Relaxed surfaces of Y2Ir2Ga (Immm)

Miller indices refer to the conventional cell with roughly a = 4.2 Å, b = 5.8 Å, c = 8.4 Å. A slab's termination, or an adsorbate's site, needn't be the most stable one. Unless it was free, the lattice is the bulk crystal's, which may come from another functional.

A (001) slab (2 Ga, 4 Ir and 4 Y atoms), relaxed in RPBE:
10
Lattice="4.1794 0 0 0 5.8549 0 0 0 22.9717" pbc="T T F"
Y 0 0 7.88
Ga 0 2.927 9.179
Ir 2.09 1.408 9.344
Ir 2.09 4.446 9.344
Y 0 0 11.134
Y 2.09 2.927 11.838
Ir 0 1.519 13.627
Ir 0 4.336 13.627
Ga 2.09 0 13.792
Y 2.09 2.927 15.092

A (001) slab with CO added as an adsorbate (1 C, 4 Ga, 8 Ir, 1 O and 8 Y atoms), relaxed in RPBE with the first 12 atoms held:
22
Lattice="4.1794 5.8549 0 -4.1794 5.8549 0 0 0 22.9717" pbc="T T F"
Y 0 0 6.63
Y 0 5.855 6.63
Ga 0 2.927 7.929
Ga 0 8.782 7.929
Ir -2.09 4.446 8.094
Ir 2.09 4.446 8.094
Ir -2.09 7.263 8.094
Ir 2.09 7.263 8.094
Y 0 0 9.884
Y 0 5.855 9.884
Y -2.09 2.927 10.588
Y 2.09 2.927 10.588
Ir -0.039 7.275 12.32
Ir -0.03 10.114 12.335
Ir -0.001 1.479 12.371
Ga 2.118 5.805 12.432
Ga -2.154 5.769 12.475
Ir -0.029 4.369 12.838
Y -2.002 8.641 13.882
Y 1.917 8.598 13.914
C -0.199 4.155 14.683
O -0.85 3.822 15.678

A (001) slab (4 Ga, 8 Ir and 8 Y atoms), relaxed in RPBE with the first 12 atoms held:
20
Lattice="4.1794 5.8549 0 -4.1794 5.8549 0 0 0 22.9717" pbc="T T F"
Y 0 0 6.63
Y 0 5.855 6.63
Ga 0 2.927 7.929
Ga 0 8.782 7.929
Ir -2.09 4.446 8.094
Ir 2.09 4.446 8.094
Ir -2.09 7.263 8.094
Ir 2.09 7.263 8.094
Y 0 0 9.884
Y 0 5.855 9.884
Y -2.09 2.927 10.588
Y 2.09 2.927 10.588
Ir 0 1.501 12.38
Ir 0 4.332 12.38
Ir 0 7.353 12.378
Ir 0 10.186 12.374
Ga -2.091 5.841 12.533
Ga 2.09 5.841 12.533
Y -2.088 8.766 13.832
Y 2.088 8.766 13.832

A (001) slab with H added as an adsorbate (4 Ga, 1 H, 8 Ir and 8 Y atoms), relaxed in RPBE with the first 12 atoms held:
21
Lattice="4.1794 5.8549 0 -4.1794 5.8549 0 0 0 22.9717" pbc="T T F"
Y 0 0 6.63
Y 0 5.855 6.63
Ga 0 2.927 7.929
Ga 0 8.782 7.929
Ir -2.09 4.446 8.094
Ir 2.09 4.446 8.094
Ir -2.09 7.263 8.094
Ir 2.09 7.263 8.094
Y 0 0 9.884
Y 0 5.855 9.884
Y -2.09 2.927 10.588
Y 2.09 2.927 10.588
Ir 0 1.467 12.288
Ir 0 4.388 12.288
Ir 0 7.432 12.396
Ir 0 10.132 12.396
Ga -2.09 5.855 12.533
Ga 2.09 5.855 12.533
Y -1.804 2.927 13.914
Y 1.804 2.927 13.914
H 0 2.927 15.315

A (001) slab with H added as an adsorbate (4 Ga, 1 H, 8 Ir and 8 Y atoms), relaxed in RPBE with the first 12 atoms held:
21
Lattice="4.1794 5.8549 0 -4.1794 5.8549 0 0 0 22.9717" pbc="T T F"
Y 0 0 6.63
Y 0 5.855 6.63
Ga 0 2.927 7.929
Ga 0 8.782 7.929
Ir -2.09 4.446 8.094
Ir 2.09 4.446 8.094
Ir -2.09 7.263 8.094
Ir 2.09 7.263 8.094
Y 0 0 9.884
Y 0 5.855 9.884
Y -2.09 2.927 10.588
Y 2.09 2.927 10.588
Ir 0 7.318 12.337
Ir 0 1.392 12.387
Ir 0 10.124 12.368
Ir 0 4.24 12.532
Ga -2.08 5.776 12.514
Ga 2.08 5.776 12.514
Y -2.092 8.688 13.859
Y 2.092 8.688 13.859
H 0 4.08 14.284

A (001) slab with H added as an adsorbate (4 Ga, 1 H, 8 Ir and 8 Y atoms), relaxed in RPBE with the first 12 atoms held:
21
Lattice="4.1794 5.8549 0 -4.1794 5.8549 0 0 0 22.9717" pbc="T T F"
Y 0 0 6.63
Y 0 5.855 6.63
Ga 0 2.927 7.929
Ga 0 8.782 7.929
Ir -2.09 4.446 8.094
Ir 2.09 4.446 8.094
Ir -2.09 7.263 8.094
Ir 2.09 7.263 8.094
Y 0 0 9.884
Y 0 5.855 9.884
Y -2.09 2.927 10.588
Y 2.09 2.927 10.588
Ir -0.059 1.499 12.348
Ir -0.057 4.328 12.345
Ir 0.059 7.354 12.348
Ir 0.057 10.183 12.345
Ga 2.09 5.787 12.525
Ga -2.09 5.892 12.53
Y -2.09 8.761 13.908
Y 2.09 8.754 13.859
H -2.09 8.759 15.955
